Relaxed surfaces of Y9Al5S21 (R3)

Miller indices refer to the conventional cell with roughly a = 16.7 Å, c = 18.3 Å. A slab's termination, or an adsorbate's site, needn't be the most stable one. Unless it was free, the lattice is the bulk crystal's, which may come from another functional.

A (11-20) slab (20 Al, 84 S and 36 Y atoms), relaxed in r2SCAN with the first 70 atoms held:
140
Lattice="11.4083 0 0 -1.6152 15.4681 0 0 0 31.9951" pbc="T T F"
S 4.3 9.648 11.94
S 7.442 14.86 11.953
S 0.935 4.606 12.091
S -1.001 13.054 12.328
S 7.206 7.786 12.408
S 3.905 2.676 12.529
Y 8.561 5.167 12.786
Y 0.492 10.431 12.846
Y 5.379 0.178 12.909
S 0.607 1.019 13.218
S 3.915 6.148 13.242
Al 5.141 8.005 13.225
S 7.175 11.307 13.185
Al 8.334 13.206 13.157
Al 1.792 2.903 13.264
S 6.918 2.324 13.965
S 10.075 7.136 14.006
Y 9.4 1.135 14.055
Y 4.555 11.33 14.086
S 1.97 12.425 14.105
Y 1.326 6.383 14.203
Y 8.22 9.24 14.708
Y -0.149 14.308 14.695
Y 4.79 4.053 14.79
S 2.009 9.067 14.82
S 9.926 3.752 14.91
S 5.064 13.927 14.871
S 3.766 0.303 15.133
S -0.965 10.95 15.143
S 7.153 5.508 15.19
S 5.498 8.94 15.227
S 8.568 14.169 15.176
S 2.095 3.8 15.285
Al 7.769 3.261 15.998
Al 9.556 6.083 15.998
Al 1.268 11.012 15.998
Al 3.05 13.827 15.998
S 7.471 11.304 16.719
S 0.984 0.911 16.823
S 8.681 1.207 16.826
S 4.074 6.159 16.755
S 3.561 11.417 16.803
S 0.281 6.114 16.886
S 8.776 7.959 17.101
S 0.791 13.171 17.085
S 5.706 3.091 17.202
Y 6.493 13.918 17.221
Y -0.054 3.398 17.3
Y 3.234 8.695 17.275
Y 3.588 1.312 17.863
S 8.745 4.5 17.892
Y 6.655 6.373 17.906
Y 10.031 11.614 17.871
S 0.758 9.859 18.03
S 3.799 14.728 17.988
Al 6.739 10.606 18.708
Al 0.237 0.277 18.834
S 2.28 3.573 18.793
Al 3.396 5.499 18.798
S 5.516 8.747 18.787
S 8.799 13.891 18.76
Y 7.633 2.253 19.147
Y -0.561 7.578 19.082
Y 2.649 12.536 19.212
S 5.645 12.406 19.46
S 2.362 7.316 19.581
S 10.549 2.06 19.664
S 8.633 10.496 19.921
S 2.114 0.25 20.04
S 5.244 5.436 20.057
S 6.991 15.049 7.568
Al 8.494 13.703 8.14
Al 2.224 3.51 8.266
S 4.352 3.41 8.436
S 8.318 3.917 8.375
S -0.775 13.643 8.398
S 2.94 14.072 8.373
S 0.338 8.805 8.462
S 1.36 5.415 8.577
S 8.1 8.841 8.624
S 4.748 11.022 8.888
S 1.097 1.773 9.011
Y 10.211 10.902 9.171
Y 7.275 6.429 9.284
Y 5.46 13.648 9.326
Y 3.932 0.94 9.387
S 4.666 7.185 9.444
Y 2.888 9.254 9.632
Y 10.732 3.998 9.689
S 7.862 12.263 9.694
Al 7.502 2.936 10.228
S 6.396 0.964 10.356
Al -0.452 8.076 10.433
S 1.285 11.379 10.41
Al 2.442 13.25 10.422
S 9.677 6.251 10.538
Y 6.655 9.966 10.554
Y 3.573 5.129 10.761
Y -1.392 15.158 10.849
S 6.379 4.643 11.196
S 1.41 15.013 11.426
S 9.748 9.712 11.482
S 9.353 2.728 11.55
S 1.378 7.971 11.697
S 4.281 13.203 11.722
S 5.188 1.786 20.301
S 8.222 7.084 20.25
S -0.313 5.285 20.47
S 0.118 12.325 20.46
S 6.48 15.416 20.554
S 3.042 10.315 20.841
Y 4.389 7.826 21.154
Y 7.984 13.097 21.218
Y 1.397 2.547 21.419
S 7.798 3.623 21.519
Al 9.081 5.431 21.537
Al 6.137 0.185 21.6
S -0.06 8.699 21.637
S 3.218 13.835 21.572
Al 0.946 10.703 21.756
Y 8.733 8.782 22.213
S 2.85 4.665 22.281
Y 0.627 14.328 22.41
Y 9.3 1.573 22.515
S 9.411 14.947 22.536
Y 5.175 3.039 22.735
Y 0.543 6.109 22.803
Y 3.9 11.642 22.912
S 5.966 9.399 23.026
S 3.069 1.275 23.163
S -0.323 3.377 23.281
S 9.171 11.21 23.373
S 9.367 6.51 23.507
S 6.769 1.03 23.576
S 2.807 7.714 23.632
S 6.081 13.044 23.575
Al 7.08 11.163 23.698
S 1.384 11.772 23.697
Al 3.818 5.816 23.901
S 5.634 4.999 24.553

A (11-20) slab (20 Al, 84 S and 36 Y atoms), relaxed in r2SCAN with the first 79 atoms held:
140
Lattice="11.4083 0 0 -1.6152 15.4681 0 0 0 33.1999" pbc="T T F"
S 4.3 9.648 11.94
S 7.442 14.86 11.953
S 0.935 4.606 12.091
S -1.001 13.054 12.328
S 7.206 7.786 12.408
S 3.905 2.676 12.529
Y 8.561 5.167 12.786
Y 0.492 10.431 12.846
Y 5.379 0.178 12.909
S 0.607 1.019 13.218
S 3.915 6.148 13.242
Al 5.141 8.005 13.225
S 7.175 11.307 13.185
Al 8.334 13.206 13.157
Al 1.792 2.903 13.264
S 6.918 2.324 13.965
S 10.075 7.136 14.006
Y 9.4 1.135 14.055
Y 4.555 11.33 14.086
S 1.97 12.425 14.105
Y 1.326 6.383 14.203
Y 8.22 9.24 14.708
Y -0.149 14.308 14.695
Y 4.79 4.053 14.79
S 2.009 9.067 14.82
S 9.926 3.752 14.91
S 5.064 13.927 14.871
S 3.766 0.303 15.133
S -0.965 10.95 15.143
S 7.153 5.508 15.19
S 5.498 8.94 15.227
S 8.568 14.169 15.176
S 2.095 3.8 15.285
Al 7.769 3.261 15.998
Al 9.556 6.083 15.998
Al 1.268 11.012 15.998
Al 3.05 13.827 15.998
S 7.471 11.304 16.719
S 0.984 0.911 16.823
S 8.681 1.207 16.826
S 4.074 6.159 16.755
S 3.561 11.417 16.803
S 0.281 6.114 16.886
S 8.776 7.959 17.101
S 0.791 13.171 17.085
S 5.706 3.091 17.202
Y 6.493 13.918 17.221
Y -0.054 3.398 17.3
Y 3.234 8.695 17.275
Y 3.588 1.312 17.863
S 8.745 4.5 17.892
Y 6.655 6.373 17.906
Y 10.031 11.614 17.871
S 0.758 9.859 18.03
S 3.799 14.728 17.988
Al 6.739 10.606 18.708
Al 0.237 0.277 18.834
S 2.28 3.573 18.793
Al 3.396 5.499 18.798
S 5.516 8.747 18.787
S 8.799 13.891 18.76
Y 7.633 2.253 19.147
Y -0.561 7.578 19.082
Y 2.649 12.536 19.212
S 5.645 12.406 19.46
S 2.362 7.316 19.581
S 10.549 2.06 19.664
S 8.633 10.496 19.921
S 2.114 0.25 20.04
S 5.244 5.436 20.057
S 5.108 1.914 20.288
S 8.249 7.126 20.3
S 0.128 12.34 20.438
S -0.193 5.32 20.675
S 8.014 0.052 20.755
S 3.097 10.41 20.877
Y 7.753 12.901 21.134
Y 1.3 2.697 21.194
Y 4.571 7.912 21.256
Al 2.252 4.042 7.52
S 8.498 3.892 8.301
Al 8.591 13.718 8.296
S 9.419 0.203 8.528
S 4.355 3.524 8.466
S 0.192 8.739 8.457
S -0.706 13.436 8.454
S 3.3 14.135 8.461
S 8.131 8.819 8.615
S 7.33 12.083 9.03
S 1.754 5.83 9.061
Y 7.354 6.299 9.105
Y 10.163 10.853 9.113
Y 3.876 1.075 9.358
S 1.319 1.905 9.44
S 4.916 7.38 9.492
Y -0.351 4.033 9.634
Y 5.742 14.318 9.715
Y 2.586 8.592 9.801
Al 7.673 3.031 10.191
S 1.464 11.232 10.31
Al -0.661 8.063 10.426
Al 2.546 13.208 10.387
S 6.352 1.209 10.475
S 9.648 6.18 10.51
Y 3.672 4.935 10.687
Y 6.817 9.756 10.712
Y -1.384 15.339 10.757
S 6.481 4.703 11.135
S 1.489 14.94 11.392
S 9.468 2.789 11.524
S 9.659 9.791 11.464
S 4.395 13.12 11.686
S 1.108 7.976 11.846
S -0.146 8.875 21.536
Al 9.163 5.557 21.621
Al 5.955 0.305 21.669
S 8.179 3.539 21.663
S 3.074 13.961 21.661
Al 1.041 10.779 21.75
Y 5.554 3.689 22.3
S 6.086 9.853 22.291
Y 8.616 8.962 22.351
Y 0.405 14.148 22.406
S 9.253 14.651 22.456
Y 0.713 6.654 22.739
Y 9.042 0.992 22.933
S 2.776 4.574 22.866
Y 3.974 11.707 23.204
S 6.163 13.358 23.273
S 1.814 1.356 23.511
S -0.013 2.4 23.55
S 5.965 6.141 23.466
S 6.304 1.406 23.596
S 9.6 6.573 23.585
S 2.838 8.079 23.633
S 8.963 11.14 23.748
S 1.269 11.811 23.707
Al 3.87 6.206 23.813
Al 6.818 11.358 24.168
S 5.135 10.92 25.452

A (01-12) slab (20 Al, 84 S and 36 Y atoms), relaxed in r2SCAN with the first 68 atoms held:
140
Lattice="11.4083 0 0 0 16.6951 0 0 0 31.0196" pbc="T T F"
S 7.13 6.453 12.099
S 10.728 12.254 12.204
S 1.162 1.893 12.289
S 4.837 13.232 12.27
Y 1.842 13.481 12.4
Y 6.945 11.559 12.765
S 9.6 3.67 12.918
S 3.629 4.288 13.035
S 11.392 15.608 13.035
Al 7.527 2.841 13.07
Al 1.781 5.547 13.097
S 5.538 9.155 13.106
Al 2.243 0 13.691
S 10.074 7.459 13.713
Al 7.94 8.348 13.682
S 2.299 11.103 13.746
S 4.256 1.127 13.791
S 2.459 7.59 13.757
S 7.992 13.932 13.756
Y 5.685 15.471 13.782
S 7.76 0.822 14.033
Y 5.04 6.439 13.971
Y 11.119 10.142 13.981
Y 10.452 1.303 14.172
S 2.992 14.704 14.592
S 6.634 4.045 14.724
S 8.46 10.339 14.734
S 0.747 4.764 14.914
Y 9.232 5.263 15.176
S 5.591 11.937 15.384
Y 2.956 3.089 15.51
S 1.343 0.864 15.636
S 7.16 7.245 15.557
Al 3.526 11.121 15.603
S 11.099 12.652 15.582
Al 9.222 13.859 15.609
S 9.969 15.87 16.243
S 3.901 5.558 16.346
Y 1.619 7.07 16.293
S 9.592 2.78 16.352
Y 6.977 1.943 16.467
S 3.883 9.119 16.538
S 6.258 15.867 16.54
Y 1.165 14.83 16.644
S 0.394 9.525 16.665
Y 6.605 9.637 16.839
S 2.685 12.405 17.247
S 8.126 13.028 17.392
S 10.551 6.315 17.457
Y 5.211 13.545 17.586
S 4.495 2.033 17.656
S 1.482 3.468 18.008
Y 10.285 11.499 18.029
S 7.018 4.424 18.094
Al 10.777 2.734 18.235
Al 5.123 5.637 18.204
S 3.283 15.49 18.423
S 8.828 9.202 18.548
Al 5.346 0 18.593
Al 11.061 8.348 18.611
Y 8.931 15.393 18.73
S 5.856 7.626 18.902
Y 2.94 10.26 18.928
S 5.559 11.16 18.905
S 11.266 13.9 18.905
S 1.945 7.542 19.016
S 11.08 0.713 19.132
S 7.504 1.088 19.085
S 6.75 3.417 7.574
S 0.659 4.215 7.772
Al 4.765 2.763 8.013
Al 10.402 5.518 8.093
S 11.02 7.556 8.354
S 4.703 13.963 8.415
S 10.355 11.088 8.492
S 4.762 0.695 8.629
Y 2.643 15.429 8.925
S 7.43 7.695 8.958
Y 7.959 10.415 9.114
S 1.513 1.241 9.169
S 3.7 4.193 9.239
Y 1.92 6.335 9.158
Y 7.306 1.266 9.471
S 9.022 4.68 9.564
Y 6.248 5.383 9.721
S 0.213 14.701 9.767
S 5.447 10.416 10.088
S 2.25 11.851 10.244
Y 11.159 3.04 10.27
Al 0.123 11.129 10.348
S 7.768 12.843 10.276
Al 5.761 13.925 10.325
S 4.134 7.25 10.376
S 9.686 0.786 10.525
Y 9.767 7.227 10.937
Al 6.232 8.437 10.913
Al 0.575 16.661 10.912
S 6.713 15.897 11.077
Y 3.652 1.953 11.202
S 6.301 2.953 11.18
S 0.596 5.48 11.208
S 0.535 9.057 11.273
Y 9.335 14.659 11.443
S 2.997 15.912 11.448
S 8.496 9.542 11.546
Y 3.206 9.702 11.597
Y 8.351 6.389 19.421
Y 2.37 1.281 19.686
S 6.334 14.697 19.755
S 9.887 3.953 19.931
S 4.05 4.756 19.99
S 0.318 10.424 19.976
Y 1.165 5.047 20.255
Y 6.377 3.264 20.456
S 8.565 11.95 20.582
S 2.71 12.772 20.734
S 10.663 7.244 20.784
S 4.88 0.874 20.931
Al 6.482 11.083 20.988
Al 0.858 14.114 20.967
Y 4.82 7.025 21.352
Y 9.471 9.583 21.437
Y 10.299 1.785 21.453
Y 4.323 14.835 21.531
S 9.102 15.975 21.487
S 7.055 5.593 21.605
S 3.178 9.367 21.645
S 1.326 2.765 21.66
S 1.785 15.997 21.668
S 6.913 9.063 21.878
Al 7.067 0.333 22.023
Al 1.304 8.017 22.038
Y 1.388 11.247 22.406
Y 8.028 13.774 22.423
S 2.324 6.16 22.514
S 5.677 12.469 22.522
S 7.831 2.316 22.58
S 11.024 13.171 22.654
S 11.383 9.253 23.405
S 6.215 15.561 23.43

A (02-21) slab (20 Al, 84 S and 36 Y atoms), relaxed in r2SCAN with the first 54 atoms held:
140
Lattice="15.5522 0 0 -6.5913 14.0864 0 0 0 28.5206" pbc="T T F"
S -1.724 9.683 11.934
Y -4.391 10.424 11.902
Al -0.348 3.462 11.965
S 8.58 9.518 11.977
Al 3.045 7.956 12.101
Y 3.918 11.136 12.089
S 7.687 6.339 12.219
S 6.311 12.459 12.219
S 14.771 1.341 12.511
Y 3.019 4.163 12.518
S 6.23 0.291 12.719
Y 11.31 5.001 12.777
S 5.241 8.802 12.829
S 2.951 13.564 12.847
Al 8.027 11.361 13.117
S 2.724 1.533 13.336
S 9.369 2.952 13.259
Al 5.66 6.293 13.325
Y -0.181 11.537 13.296
S -5.638 12.582 13.25
S 1.951 9.666 13.367
Y 12.026 0.7 13.453
S 5.55 4.004 13.611
S 0.544 4.284 13.846
Al 4.493 0.428 14.113
S -2.074 6.563 14.067
S 3.21 6.563 14.126
Y 0.536 7.332 14.147
Y 8.708 8.015 14.374
S 11.093 9.424 14.492
S 12.511 3.223 14.581
Y 7.929 1.116 14.721
S -2.465 12.375 14.658
Y 0.561 1.771 15.051
S 4.484 11.39 15.088
S 10.258 5.777 15.2
S 7.805 10.575 15.194
Al -2.659 8.372 15.272
S 13.827 0.045 15.45
S 6.477 6.797 15.426
S -0.745 9.512 15.405
Al 10.212 3.397 15.456
Y 4.417 8.627 15.598
S 0.951 12.622 15.582
Y -5.229 11.706 15.794
S 10.477 0.983 15.882
S 5.426 1.357 15.936
Y 5.392 4.253 16.345
S 2.691 3.39 16.356
Al 2.701 11.542 16.433
S 8.075 3.328 16.534
Y -2.129 5.16 16.529
Al 12.834 1.729 16.683
S 0.351 6.396 16.712
S 3.381 8.189 7.354
S 2.96 4.422 7.594
Y 0.818 2.809 8.075
S 13.969 1.616 8.179
S -0.441 5.165 8.323
S 12.082 6.355 8.28
S -1.442 12.164 8.261
S 2.491 0.513 8.501
Y 2.269 10.379 8.485
S 8.54 7.639 8.611
S 6.245 10.53 8.595
S 6.532 5.139 8.663
S -0.05 8.908 8.657
Y 1.805 6.561 8.883
Y 12.539 3.756 9.009
Y 5.653 7.848 8.975
Al -3.572 12.449 9.009
Al 4.575 4.299 9.093
S -4.175 10.275 9.109
Y 8.676 10.13 9.291
S 3.77 12.599 9.472
Al 10.267 6.594 9.584
Y 6.443 13.358 9.569
S 8.029 1.466 9.814
Al -0.913 10.614 9.922
S 8.957 12.685 9.869
Y 5.723 0.104 10.062
S 10.061 4.435 10.247
Y -1.739 7.207 10.192
S 3.511 9.208 10.305
S 4.819 2.68 10.587
S 1.382 3.172 10.598
Al 9.7 0.316 10.705
S 4.05 6.072 10.714
S 0.8 11.841 10.68
S 11.692 1.422 10.775
Y 1.455 0.419 11.147
Y 7.409 3.915 11.059
S -3.02 12.816 11.214
S -2.055 4.675 11.275
S 0.897 6.853 11.477
S 11.26 7.459 11.469
S 1.949 0.1 16.828
S -0.761 2.96 17.207
Y -1.261 12.959 17.171
S 9.22 8.27 17.307
S 2.331 9.455 17.296
Y 6.298 12.113 17.274
S 3.865 6.361 17.437
S -2.868 7.567 17.386
Al 1.996 5.119 17.555
S 11.409 3.66 17.711
S -3.375 11.021 17.719
Y 9.232 5.673 17.771
S 5.873 9.427 17.837
Y -0.434 8.843 18.017
S 8.909 11.821 18.153
S 3.659 12.399 18.27
S 7.541 0.374 18.54
Y 10.114 0.927 18.573
Y 2.874 1.877 18.646
S 12.799 0.566 18.665
Al 7.387 2.524 18.731
Al 7.558 8.323 18.854
S 5.299 3.264 19.018
S -0.117 11.32 19.009
Al -4.589 12.87 18.951
S 6.966 6.155 19.107
Y 11.031 8.875 19.368
S -2.476 13.77 19.489
S 1.828 4.264 19.65
Y 4.051 10.057 19.636
Y -0.957 2.272 19.754
Al -2.217 11.103 19.811
Y 4.387 5.805 19.9
S 10.565 6.242 20.009
Al 11.11 4.136 20.061
S 9.123 2.949 20.182
S 0.853 0.466 20.274
S -1.986 8.92 20.326
S 5.945 11.72 20.508
S 8.581 9.066 20.684
Y 8.472 11.694 20.678
S -4.314 11.373 20.838
S 3.723 7.945 21.047
S 12.805 3.425 21.205

A (10-11) slab (10 Al, 42 S and 18 Y atoms), relaxed in r2SCAN with the first 28 atoms held:
70
Lattice="11.4083 0 0 -0.8076 11.3797 0 0 0 27.1335" pbc="T T F"
Al 4.333 0.484 11.315
S 8.934 3.099 11.33
S 3.492 2.543 11.647
S 0.665 4.767 11.848
Al 7.94 8.524 11.79
S 7.13 6.058 11.916
S 10.074 7.893 12.416
S 2.459 8.02 12.36
Y 11.093 2.41 12.837
S 1.202 0.036 13.178
Y 7.413 0.236 13.229
Al 1.781 6.072 13.264
Y 5.04 7.321 13.3
S 3.883 11.031 13.361
S 6.367 2.757 13.71
S 7.16 8.99 13.915
S 3.629 5.107 14.074
Y 3.748 2.112 14.338
S 9.6 4.574 14.409
Y 1.619 9.361 14.573
S 9.635 1.079 14.779
Y 9.232 7.277 14.982
Al 7.527 4.069 15.084
S 0.747 6.733 15.129
S 1.162 2.842 15.155
Al 0.46 0.494 15.405
S 6.634 6.076 15.478
S 3.901 8.289 15.639
S 5.256 8.42 7.863
S 8.995 0.917 8.007
S 10.957 4.175 8.5
S 7.333 5.051 8.754
Y 6.853 10.437 9.177
Al 6.371 7.025 9.26
Al 9.979 2.301 9.392
S 0.484 7.676 9.39
S 8.436 8.18 9.453
Y 3.149 8.092 9.6
Y 1.862 3.793 9.771
S 4.003 5.487 9.917
S 2.276 10.627 9.961
Y 9.741 5.845 10.239
S 0.475 1.458 10.335
S 6.366 1.017 10.612
Y -0.289 9.884 10.691
Y 6.169 3.835 10.825
S 5.508 8.754 11.074
S 8.482 10.792 11.43
S 10.528 9.469 15.999
S 6.765 0.01 16.305
S 2.905 0.133 16.307
Y 2.701 5.931 16.586
Y 10.491 3.637 16.72
S 4.073 3.481 16.975
Al 5.089 9.476 17.17
Y 8.508 10.799 17.175
S 7.752 3.321 17.366
S 9.699 6.286 17.612
S 0.013 1.182 17.725
Y 7.176 5.924 17.921
Y 5.096 1.245 17.964
Al 2.089 2.687 17.952
S 7.007 8.566 17.965
Al 10.827 8.173 18.069
S 1.041 4.565 18.342
S 1.58 7.987 18.313
Y 1.258 10.654 18.721
S 4.038 10.221 19.016
S 10.057 9.737 19.383
S 2.987 1.599 19.688
